Relaxed structures: amorphous C80H20 at 2.614 g/cm³

A learned potential made each cell by melting and quenching, and DFT then relaxed it at 0 K.

A cell of the glass, at a fixed density (C95H24), relaxed in r2SCAN+rVV10:
119
Lattice="9.0459 0 0 0 9.0459 0 0 0 9.0459" pbc="T T T"
C 3.03 1.234 0.038
C 8.773 8.976 0.007
C 1.808 6.896 0.295
H 4.662 7.971 0.253
C 1.883 1.872 0.474
C 4.442 3.148 0.471
H 5.859 8.899 0.693
C 5.812 3.695 0.814
C 3.335 3.838 0.846
C 8.454 7.6 0.803
C 0.538 1.279 0.873
C 8.518 2.359 0.866
C 2.104 3.198 0.9
C 3.185 6.576 0.903
H 8.521 4.478 1.053
C 5.215 5.226 1.313
C 0.729 7.089 1.352
H 6.43 7.825 1.403
C 3.581 5.152 1.462
C 7.41 1.837 1.641
C 8.864 3.613 1.654
C 6.334 2.714 1.828
C 1.218 3.749 1.834
H 0.559 6.132 1.84
C 7.349 7.66 1.934
H 2.839 8.345 2.045
H 4.798 0.451 2.085
H 7.582 5.521 2.052
H 1.061 7.767 2.105
C 0.367 0.821 2.246
C 3.253 7.359 2.19
C 8.009 0.888 2.424
H 2.845 1.307 2.361
H 8.32 3.664 2.588
C 5.599 6.007 2.59
C 7.092 6.318 2.599
C 2.844 5.185 2.827
C 4.599 7.416 2.894
C 1.716 4.368 2.979
C 7.428 8.804 3.035
C 4.885 8.968 3.037
C 5.875 2.724 3.113
C 1.194 0.3 3.205
C 2.524 0.934 3.329
C 2.651 6.491 3.508
H 7.503 6.302 3.598
C 6.166 0.242 3.719
H 3.061 3.083 3.729
C 4.998 3.723 3.662
C 5.063 5.083 3.66
H 0.227 2.269 3.834
H 2.192 1.815 3.871
C 3.781 0.457 4.045
C 6.199 1.742 4.048
C 0.862 4.325 4.163
H 7.348 4.353 4.204
C 3.905 7.034 4.207
C 8.283 8.355 4.152
C 0.571 8.599 4.235
C 3.902 3.122 4.433
C 1.477 6.556 4.474
C 0.356 3.057 4.563
C 0.587 5.554 4.81
C 4.639 5.885 4.814
C 4.073 1.666 5.03
C 3.74 8.334 5.023
C 6.177 8.549 4.993
C 7.344 4.674 5.228
H 5.599 6.233 5.179
C 1.301 7.786 5.246
C 7.4 7.902 5.166
C 5.518 1.97 5.311
C 3.531 3.915 5.574
H 8.184 0.923 5.686
C 5.064 8.303 5.741
C 3.89 5.172 5.844
C 8.368 5.639 5.787
C 0.034 2.809 5.864
C 2.523 8.408 5.898
C 2.915 1.745 6.037
C 7.521 6.897 6.089
H 0.612 7.568 6.053
C 2.083 0.734 6.245
C 6.619 4.1 6.215
C 5.896 2.891 6.301
C 8.65 1.524 6.473
C 2.854 3.112 6.587
C 0.438 3.837 6.798
C 5.231 7.497 6.846
C 0.816 0.73 6.991
C 1.745 3.979 7.01
C 3.421 5.744 7.057
C 6.466 6.879 7.058
C 8.552 4.925 7.187
C 2.785 7.85 7.257
H 3.524 3.096 7.456
C 3.973 7.059 7.55
H 7.462 8.627 7.524
C 7.683 1.683 7.635
C 6.228 2.343 7.629
C 7.069 4.631 7.575
C 2.234 5.198 7.586
C 0.742 8.835 7.996
H 8.934 3.304 8.246
C 6.678 6.026 8.24
C 1.829 7.94 8.217
C 7.528 0.343 8.303
C 9.033 5.748 8.281
C 5.435 1.369 8.4
H 4.854 5.152 8.383
C 6.764 3.512 8.549
C 1.36 5.817 8.477
C 8.085 2.746 8.613
H 3.017 0.217 8.765
C 6.202 0.428 8.921
C 8.028 6.473 8.882
C 4.25 1.868 9.014
C 5.355 5.891 9.029
C 4.319 6.991 9.005

A cell of the glass, at a fixed density (C95H24), relaxed in r2SCAN+rVV10:
119
Lattice="9.0459 0 0 0 9.0459 0 0 0 9.0459" pbc="T T T"
C 2.101 5.194 0.043
C 7.234 5.375 0.101
H 8.924 0.199 0.415
H 2.17 1.205 0.507
C 5.948 3.006 0.794
C 5.999 5.414 0.755
C 3.79 6.659 0.775
C 5.287 6.717 0.814
C 3.282 8.096 0.811
C 5.047 1.912 0.907
H 6.699 0.253 1.227
C 5.463 4.273 1.237
C 2.258 3.1 1.325
C 7.011 8.262 1.34
H 1.144 8.448 1.258
C 0.26 0.017 1.42
C 1.98 1.653 1.471
C 1.936 5.423 1.715
C 0.634 1.368 1.802
C 3.419 5.678 1.845
C 4.235 4.43 1.953
C 5.868 7.493 2.014
C 4.206 1.953 2.158
C 3.458 3.248 2.213
C 1.44 4.032 2.18
C 8.258 8.34 2.221
C 3.368 8.569 2.212
C 8.807 2.249 2.34
C 3.038 1.011 2.45
C 9.016 3.692 2.356
C 1.391 6.492 2.726
C 4.834 8.362 2.738
C 7.942 4.471 2.792
H 4.955 1.87 2.949
C 8.908 7.025 2.875
C 6.403 6.435 3.006
C 2.346 7.693 2.997
C 7.787 1.599 3.119
C 4.071 5.455 3.157
C 7.662 0.252 3.271
C 2.474 3.598 3.348
C 7.872 5.952 3.255
C 6.945 3.793 3.583
C 5.458 5.711 3.621
H 0.04 7.468 3.843
C 2.619 1.245 3.911
C 7.006 2.471 3.915
H 0.312 4.18 3.956
C 5.23 8.849 3.965
H 4.676 3.121 4.055
C 2.983 4.849 4.068
C 1.695 5.71 4.217
C 2.194 2.471 4.283
C 2.343 7.922 4.298
C 6.74 8.841 4.361
C 6.042 4.629 4.456
H 7.034 7.829 4.613
H 0.248 8.69 4.703
C 0.515 4.865 4.753
C 8.237 5.688 4.827
C 2.781 0.114 4.904
C 4.938 3.702 4.931
C 4.311 9.037 5.033
C 6.499 2.028 5.18
C 1.964 6.827 5.173
C 3.758 4.48 5.291
H 8.467 6.659 5.262
H 5.972 6.948 5.45
C 6.942 0.666 5.623
C 1.573 2.725 5.563
C 6.987 5.178 5.582
C 0.375 0.134 5.653
C 5.587 2.763 5.818
C 0.787 3.816 5.755
H 1.071 7.034 5.771
C 1.783 0.261 6.196
C 8.345 0.736 6.2
H 3.824 1.632 6.21
C 3.039 6.533 6.174
H 7.236 4.358 6.261
C 6.391 6.411 6.289
C 4.763 8.702 6.308
C 3.649 5.238 6.351
H 0.162 3.872 6.615
H 7.234 7.011 6.633
C 5.965 0.308 6.715
C 1.829 1.694 6.692
C 4.178 7.443 6.787
H 5.344 2.683 6.85
C 3.26 1.818 7.118
H 3.535 2.838 7.309
C 8.472 1.57 7.387
C 5.286 6.558 7.36
C 2.918 7.118 7.494
C 1.986 8.264 7.577
C 0.761 2.016 7.7
C 4.361 5.351 7.653
H 8.971 8.587 7.822
C 6.1 1.083 7.873
C 0.664 7.833 7.931
H 4.843 4.453 8.015
C 7.306 1.828 8.127
C 3.679 0.872 8.211
H 7.491 8.531 8.306
C 1.035 3.137 8.42
C 0.17 6.63 8.395
C 0.795 5.389 8.535
H 3.261 3.449 8.566
C 0.11 4.202 8.583
C 3.253 6.043 8.553
C 5.694 7.399 8.612
H 5.123 8.305 8.607
C 2.945 8.876 8.731
C 4.975 1.215 8.758
C 7.796 4.132 8.845
C 7.883 6.551 8.811
C 7.107 7.748 8.933
C 7.069 2.952 8.992
C 2.305 3.672 8.987

A cell of the glass, at a fixed density (C91H22), relaxed in r2SCAN+rVV10:
113
Lattice="8.9145 0 0 0 8.9145 0 0 0 8.9145" pbc="T T T"
H 1.617 5.651 0.04
H 1.846 3.36 0.121
H 2.8 0.97 0.215
C 7.963 8.88 0.242
H 3.301 5.327 0.329
C 0.649 0.44 0.358
C 7.198 1.218 0.417
C 2.74 7.458 0.476
C 1.256 7.957 0.502
C 2.472 5.944 0.643
H 0.271 4.802 0.83
H 5.249 0.067 0.871
C 7.002 6.506 0.908
C 5.478 6.789 1.022
C 7.802 7.836 1.332
H 4.069 1.72 1.365
C 6.473 3.943 1.435
C 5.01 8.156 1.536
C 0.923 1.144 1.724
C 3.522 7.915 1.679
C 6.849 1.312 1.755
C 3.358 2.426 1.769
C 8.841 5.039 1.839
C 7.352 5.287 1.81
C 0.429 7.582 1.778
H 0.034 1.737 1.864
C 4.974 4.476 1.914
C 2.011 2.206 1.983
C 3.802 3.774 2.106
C 2.27 5.811 2.137
H 3.049 8.775 2.129
H 8.451 3.039 2.178
C 4.894 5.973 2.23
C 6.619 2.55 2.328
C 0.773 6.201 2.415
C 7.107 8.773 2.399
C 3.5 6.702 2.541
C 0.096 3.811 2.687
C 2.598 4.457 2.784
H 7.062 5.554 2.821
C 0.634 8.838 2.791
C 1.511 3.328 2.851
C 5.746 8.289 2.878
C 8.162 0.026 3.382
C 5.434 6.833 3.619
C 6.28 2.735 3.709
C 1.669 8.509 3.809
C 0.482 6.287 3.906
C 5.258 0.36 4.022
H 8.405 6.739 4.011
C 3.929 7.151 3.964
C 5.196 1.895 4.128
C 8.405 3.948 4.098
C 2.725 0.441 4.256
C 6.89 3.92 4.274
C 2.83 4.811 4.29
C 3.922 8.624 4.304
C 1.506 2.83 4.385
C 2.696 1.875 4.513
H 8.372 1.887 4.515
C 3.956 2.517 4.519
C 1.511 7.19 4.528
C 3.959 3.931 4.721
C 0.378 5.011 4.744
C 7.76 8.911 4.67
C 2.895 6.32 4.752
C 0.029 2.723 4.869
C 6.385 0.083 5.011
C 1.684 4.214 4.975
C 6.224 6.309 4.965
C 6.223 4.83 5.062
H 0.66 0.779 5.26
C 4.89 4.578 5.504
C 8.871 0.066 5.665
C 0.837 7.725 5.86
H 1.889 4.17 6.026
C 8.846 5.352 6.112
C 3.248 6.227 6.18
C 6.047 7.007 6.192
C 5.944 8.402 6.231
H 6.825 1.948 6.317
C 8.73 2.906 6.49
C 4.212 5.326 6.514
C 0.015 6.656 6.52
C 1.979 8.224 6.687
H 5.264 1.388 6.791
H 3.759 2.645 6.807
C 8.351 4.313 6.918
C 8.468 0.585 7.015
C 7.671 1.926 7.007
C 2.968 7.299 6.985
C 5.186 0.344 7.056
C 2.007 0.55 7.289
C 0.979 2.462 7.37
C 5.996 6.347 7.531
H 2.135 4.268 7.583
C 8.198 7.06 7.617
C 0.767 1.075 7.843
C 3.401 2.513 7.824
C 4.911 5.361 7.782
C 7.952 8.394 7.817
C 4.199 0.063 7.913
C 2.067 3.255 7.967
C 3.151 1.052 8.105
C 7.615 4.611 8.098
C 3.725 7.593 8.21
H 5.168 4.432 8.267
C 7.311 6.091 8.325
C 7.225 2.263 8.439
H 4.155 2.909 8.505
C 4.879 6.658 8.518
H 0.83 7.362 8.621
C 6.992 3.61 8.887

A cell of the glass, at a fixed density (C94H24), relaxed in r2SCAN+rVV10:
118
Lattice="9.0147 0 0 0 9.0147 0 0 0 9.0147" pbc="T T T"
C 2.053 7.05 0.023
C 1.052 1.662 0.146
C 7.385 8.525 0.082
C 8.576 3.631 0.228
C 7.181 4.133 0.36
C 8.531 7.611 0.389
C 6.078 7.875 0.418
C 7.235 5.586 0.582
C 1.334 0.384 0.727
C -0.001 2.425 0.708
C 4.931 3.368 0.764
C 4.757 6.001 0.774
H 5.351 8.496 0.936
C 2.785 4.767 0.999
C 6.13 6.5 1.038
C 2.188 6.176 1.194
C 4.297 4.668 1.277
H 4.134 6.719 1.297
C 4.108 2.306 1.428
C 6.344 3.382 1.379
C 8.267 1.813 1.736
C 6.874 2.04 1.709
C 2.138 3.659 1.737
H 0.217 6.209 1.676
C 8.471 6.987 1.793
C 2.77 2.481 1.879
C 7.239 6.168 1.953
C 4.667 1.28 2.103
C 1.247 0.402 2.207
C 6.051 1.093 2.219
H 1.206 3.824 2.222
H 8.699 4.205 2.225
H 3.528 8.595 2.159
C 2.212 6.829 2.409
C 8.842 0.867 2.489
C 2.378 1.292 2.749
C 3.679 0.454 2.817
C 6.198 4.116 2.771
C 4.698 4.568 2.762
C 1.314 8.011 2.908
C 8.83 7.67 3.036
C 6.52 0.037 3.062
C 7.164 5.235 3.136
C 8.56 4.632 3.211
H 0.318 5.387 3.33
C 3.284 6.616 3.338
C 8.029 8.952 3.285
C 4.398 5.845 3.438
H 2.093 1.645 3.745
C 4.116 3.569 3.79
H 2.198 4.472 3.846
H 0.537 2.874 3.906
C 6.359 3.188 3.937
H 8.679 6.984 3.869
C 5.633 8.478 3.904
C 4.187 8.826 4.139
H 8.099 0.213 4.335
C 8.795 3.58 4.254
C 1.863 8.158 4.259
C 5.105 2.747 4.371
C 2.903 3.848 4.371
C 3.217 7.635 4.404
C 6.554 5.579 4.513
C 7.528 2.867 4.571
C 5.216 5.898 4.627
H 6.045 7.781 4.586
H 0.106 8.669 5.205
H 3.004 1.164 5.312
C 1.142 8.459 5.313
C 3.99 0.71 5.423
C 5.074 1.731 5.367
C 0.235 4.167 5.532
C 2.576 3.495 5.64
H 0.193 6.086 5.606
C 7.498 1.973 5.663
H 2.423 6.154 5.682
C 3.269 6.869 5.711
H 0.59 1.609 5.778
C 7.195 5.631 5.836
C 4.532 6.152 5.84
H 6.614 7.817 5.872
C 6.267 1.449 6.035
C 8.611 5.307 6.127
C 1.36 3.797 6.193
H 8.297 7.485 6.237
C 8.657 1.411 6.257
C 7.296 7.095 6.28
C 1.601 8.357 6.636
C 3.45 3.151 6.711
C 3.975 8.952 6.783
C 2.955 7.816 6.871
C 6.349 5.232 7.133
C 4.837 5.37 7.073
C 5.287 8.466 7.129
C 8.632 0.524 7.306
C 6.157 0.69 7.319
C 4.347 3.944 7.289
H 7.229 3.249 7.391
C 2.92 2.052 7.537
C 1.159 3.525 7.578
H 0.905 6.108 7.599
C 6.831 6.634 7.616
C 0.737 8.675 7.605
C 8.982 5.564 7.663
C 3.834 1.031 7.93
C 7.419 0.329 8.023
C 5.182 1.657 8.001
C 6.582 3.904 7.963
C 1.687 2.293 8.052
C 3.082 7.033 8.14
C 5.563 7.42 8.08
C 5.239 3.176 8.246
C 0.286 4.275 8.266
C 4.451 6.374 8.297
C 7.992 6.355 8.541
H 3.457 0.499 8.844
H 2.699 4.587 8.935
C 0.95 8.149 8.976

A cell of the glass, at a fixed density (C95H24), relaxed in r2SCAN+rVV10:
119
Lattice="9.0459 0 0 0 9.0459 0 0 0 9.0459" pbc="T T T"
C 1.07 2.047 0.002
C 4.458 3.356 0.042
C 7.8 5.502 0.113
C 3.542 8.32 0.062
H 5.058 4.223 0.211
H 5.027 2.528 0.437
C 7.41 3.996 0.479
C 2.574 4.895 0.596
H 4.011 1.248 0.681
C 3.076 3.472 0.727
C 3.458 7.088 0.66
C 6.34 8.091 0.654
C 4.244 0.209 0.811
C 0.72 6.688 0.854
H 1.756 8.616 0.924
H 5.608 5.638 1.008
C 8.701 8.915 0.955
C 1.415 5.335 1.198
C 8.277 6.48 1.19
C 0.55 2.061 1.297
C 7.63 7.863 1.322
C 0.922 8.126 1.416
C 5.494 8.859 1.384
C 8.52 1.273 1.609
C 6.991 3.283 1.748
C 5.31 5.193 1.945
C 0.762 4.42 2.021
C 2.715 2.991 2.144
C 3.51 6.95 2.098
H 2.707 0.855 2.166
C 1.203 3.036 2.209
C 7.414 1.988 2.266
C 5.898 3.977 2.375
C 8.057 5.912 2.513
H 4.222 1.578 2.702
C 3.144 1.666 2.741
C 4.346 5.923 2.664
C 6.032 8.979 2.744
H 3.032 3.775 2.818
C 8.76 4.783 2.809
C 1.277 8.03 2.83
C 7.229 7.999 2.794
C 2.599 7.617 3.023
H 0.915 2.716 3.2
C 6.626 1.299 3.396
C 7.207 6.523 3.377
C 5.341 3.388 3.54
H 4.979 7.434 3.644
H 4.23 9.028 3.715
H 1.703 5.38 3.823
C 5.142 8.479 3.781
C 8.106 8.578 3.81
C 0.39 8.446 3.932
C 8.53 4.133 4.014
C 4.128 5.439 3.989
C 2.607 1.49 4.135
C 5.764 2.236 4.144
C 4.344 4.119 4.177
C 2.821 7.985 4.415
C 2.22 0.237 4.623
C 7.196 0.373 4.6
H 0.233 1.796 4.615
C 6.945 5.794 4.627
C 1.627 4.752 4.698
C 7.454 4.439 4.782
C 0.577 3.948 4.917
C 5.837 8.753 5.068
C 2.701 2.41 5.191
C 3.62 3.574 5.321
C 3.636 5.932 5.31
C 0.941 9.021 5.289
H 4.033 0.743 5.369
C 0.156 1.217 5.537
C 3.074 7.241 5.491
C 5.574 2.08 5.669
C 2.691 4.824 5.701
C 7.773 0.969 5.796
C 4.972 0.706 5.866
C 6.559 6.37 5.855
H 0.675 7.036 5.94
C 7.597 3.574 6.041
H 4.495 5.86 5.996
C 6.047 7.658 6.045
H 5.415 4.11 6.155
C 6.977 2.158 6.286
C 4.778 3.245 6.255
C 0.115 3.501 6.301
C 1.032 7.965 6.415
C 2.141 2.251 6.46
H 7.695 0.204 6.571
C 0.698 1.997 6.653
C 2.507 7.59 6.831
C 1.861 5.153 6.895
C 6.753 5.621 7.055
C 4.703 0.127 7.239
C 7.136 4.305 7.161
C 0.602 4.621 7.202
C 5.656 8.056 7.305
H 3.868 4.412 7.494
H 2.633 0.516 7.65
C 2.785 2.744 7.551
C 4.099 3.357 7.602
C 2.16 6.355 7.712
C 0.342 7.99 7.739
C 3.253 8.667 7.665
C 6.861 2.116 7.836
H 4.853 0.858 8.015
C 0.464 1.366 8.006
H 5.847 1.903 8.105
C 9.011 5.439 8.15
H 7.434 1.334 8.314
C 7.168 3.473 8.306
H 4.14 5.672 8.321
C 6.792 6.23 8.301
C 0.009 0.05 8.449
C 0.772 6.676 8.385
C 6.189 7.45 8.456
C 2.22 2.765 8.785
C 3.207 5.94 8.813
